Relaxed structures from a DFT study of the gas-phase reaction Si(CH3)3(NHSi(CH3)3) + cyclo[OSiH2OSiH2] → Si(CH3)3(NHSiH2OSiH2OSi(CH3)3); second reactant: a molecular model of a siloxane ring of two Si, surface modeled: silica

They can include metastable forms and fragments. Learned potentials proposed many of the starting structures.

A free molecule (6 C, 23 H, 1 N, 2 O and 4 Si atoms, singlet), relaxed in ωB97X-D3(BJ):
36
pbc="F F F"
C -3.01 -2.792 -1.248
H -3.649 -3.078 -0.397
H -3.669 -2.498 -2.081
H -2.445 -3.682 -1.568
Si -1.857 -1.395 -0.78
C -0.81 -1.889 0.686
H -0.197 -1.046 1.039
H -0.129 -2.707 0.401
H -1.427 -2.242 1.527
C -0.784 -0.973 -2.249
H -1.397 -0.655 -3.109
H -0.091 -0.157 -1.999
H -0.192 -1.847 -2.568
N -2.786 0.001 -0.297
H -3.36 0.423 -1.015
Si -2.733 0.842 1.189
H -3.931 1.717 1.265
H -2.697 -0.102 2.329
O -1.394 1.79 1.346
Si -0.361 2.46 0.274
H -1.097 2.884 -0.942
H 0.27 3.625 0.944
O 0.789 1.404 -0.184
Si 2.281 0.936 0.37
C 2.183 0.677 2.216
H 1.459 -0.111 2.475
H 3.164 0.385 2.624
H 1.869 1.603 2.725
C 3.509 2.283 -0.024
H 4.519 2.008 0.32
H 3.557 2.467 -1.109
H 3.229 3.228 0.469
C 2.725 -0.641 -0.516
H 2.746 -0.484 -1.606
H 3.72 -0.996 -0.203
H 1.996 -1.437 -0.302

The reactants' complex (6 C, 23 H, 1 N, 2 O and 4 Si atoms, singlet), relaxed in ωB97X-D3(BJ):
36
pbc="F F F"
C 0.992 1.031 2.187
H 0.024 1.358 2.594
H 1.406 1.846 1.574
H 1.672 0.872 3.039
Si 0.875 -0.559 1.218
C 2.578 -1.128 0.716
H 2.528 -2.055 0.127
H 3.156 -1.331 1.632
H 3.129 -0.381 0.128
C 0.128 -1.917 2.265
H -0.017 -2.834 1.671
H 0.817 -2.167 3.089
H -0.838 -1.639 2.707
N -0.162 -0.289 -0.211
H -0.329 -1.197 -0.643
Si -1.717 0.575 -0.088
C -2.636 0.126 1.479
H -2.847 -0.953 1.531
H -3.604 0.654 1.481
H -2.1 0.417 2.395
C -1.421 2.416 -0.096
H -0.814 2.735 0.763
H -0.925 2.758 -1.015
H -2.394 2.929 -0.025
C -2.77 0.019 -1.525
H -3.76 0.5 -1.467
H -2.931 -1.071 -1.492
H -2.324 0.27 -2.498
O 2.188 0.785 -3.166
Si 2.422 -0.823 -3.369
H 3.8 -1.302 -3.086
H 1.974 -1.374 -4.673
O 1.356 -1.158 -2.127
Si 1.056 0.502 -1.867
H 1.68 1.336 -0.815
H -0.194 1.047 -2.431
